Relaxed crystal structures

YBiBr6 (C2/m), relaxed in r2SCAN+D4:
{"group": "C2/m", "cell": {"a": 7.155, "b": 12.372, "c": 13.79, "beta": 110.02}, "sites": [["Bi", "4g", 0, 0.1662, 0], ["Y", "4h", 0, 0.1666, 0.5], ["Br", "4i", 0.2388, 0, 0.1308], ["Br", "8j", 0.2539, 0.3294, 0.1268], ["Br", "4i", 0.2238, 0, 0.6239], ["Br", "8j", 0.2574, 0.323, 0.6218]]}

LiBiS2 (R-3m), relaxed in r2SCAN+D4:
{"group": "R-3m", "cell": {"a": 3.947, "c": 18.854}, "sites": [["Bi", "3a", 0, 0, 0], ["Li", "3b", 0, 0, 0.5], ["S", "6c", 0, 0, 0.2454]]}

Li4BiS2Br3 (R-3m), relaxed in r2SCAN+D4:
{"group": "R-3m", "cell": {"a": 3.908, "c": 47.17}, "sites": [["Bi", "3a", 0, 0, 0], ["S", "6c", 0, 0, 0.2978], ["Li", "6c", 0, 0, 0.4009], ["Br", "6c", 0, 0, 0.1003], ["Li", "6c", 0, 0, 0.1998], ["Br", "3b", 0, 0, 0.5]]}

Li7Bi2S2Br9 (I4/mmm), relaxed in r2SCAN+D4:
{"group": "I4/mmm", "cell": {"a": 3.912, "c": 62.832}, "sites": [["Bi", "4e", 0, 0, 0.22], ["S", "4e", 0, 0, 0.272], ["Br", "4e", 0, 0, 0.1789], ["Br", "4e", 0, 0, 0.37], ["Br", "4e", 0, 0, 0.0857], ["Br", "4e", 0, 0, 0.4569], ["Br", "2a", 0, 0, 0], ["Li", "4e", 0, 0, 0.1266], ["Li", "4e", 0, 0, 0.4129], ["Li", "4e", 0, 0, 0.0427], ["Li", "2b", 0, 0, 0.5]]}

LiBr (P63mc), relaxed in r2SCAN+D4:
{"group": "P6_3mc", "cell": {"a": 4.138, "c": 6.663}, "sites": [["Li", "2b", "1/3", "2/3", 0], ["Br", "2b", "1/3", "2/3", 0.3793]]}

LiBr (P63/mmc), relaxed in r2SCAN+D4:
{"group": "P6_3/mmc", "cell": {"a": 4.423, "c": 5.631}, "sites": [["Li", "2c", "1/3", "2/3", 0.25], ["Br", "2d", "1/3", "2/3", 0.75]]}

LiBr (R-3m), relaxed in r2SCAN+D4:
{"group": "R-3m", "cell": {"a": 4.255, "c": 19.436}, "sites": [["Li", "6c", 0, 0, 0.388], ["Br", "6c", 0, 0, 0.2539]]}

Li7Bi2S3Br7 (P3m1), relaxed in r2SCAN+D4:
{"group": "P3m1", "cell": {"a": 4.098, "c": 32.434}, "sites": [["S", "1a", 0, 0, 0], ["Bi", "1c", "2/3", "1/3", 0.0441], ["S", "1b", "1/3", "2/3", 0.0969], ["Bi", "1a", 0, 0, 0.158], ["S", "1c", "2/3", "1/3", 0.1992], ["Br", "1b", "1/3", "2/3", 0.2812], ["Li", "1a", 0, 0, 0.3068], ["Br", "1a", 0, 0, 0.3855], ["Li", "1b", "1/3", "2/3", 0.4094], ["Br", "1b", "1/3", "2/3", 0.4884], ["Li", "1a", 0, 0, 0.5123], ["Br", "1a", 0, 0, 0.5913], ["Li", "1b", "1/3", "2/3", 0.6152], ["Br", "1b", "1/3", "2/3", 0.6942], ["Li", "1a", 0, 0, 0.7181], ["Br", "1a", 0, 0, 0.7971], ["Li", "1b", "1/3", "2/3", 0.821], ["Br", "1b", "1/3", "2/3", 0.8999], ["Li", "1a", 0, 0, 0.9234]]}

Li4BiS2Br3 (P3m1), relaxed in r2SCAN+D4:
{"group": "P3m1", "cell": {"a": 4.045, "c": 33.736}, "sites": [["S", "1a", 0, 0, 0], ["Bi", "1c", "2/3", "1/3", 0.0433], ["S", "1b", "1/3", "2/3", 0.0958], ["Li", "1a", 0, 0, 0.1252], ["S", "1a", 0, 0, 0.1967], ["Bi", "1b", "1/3", "2/3", 0.24], ["S", "1c", "2/3", "1/3", 0.2924], ["Li", "1a", 0, 0, 0.3224], ["Br", "1a", 0, 0, 0.3962], ["Li", "1b", "1/3", "2/3", 0.4228], ["Br", "1b", "1/3", "2/3", 0.4971], ["Li", "1c", "2/3", "1/3", 0.5238], ["Br", "1c", "2/3", "1/3", 0.5982], ["Li", "1a", 0, 0, 0.6249], ["Br", "1a", 0, 0, 0.6993], ["Li", "1b", "1/3", "2/3", 0.726], ["Br", "1b", "1/3", "2/3", 0.8003], ["Li", "1c", "2/3", "1/3", 0.827], ["Br", "1c", "2/3", "1/3", 0.9014], ["Li", "1a", 0, 0, 0.9278]]}
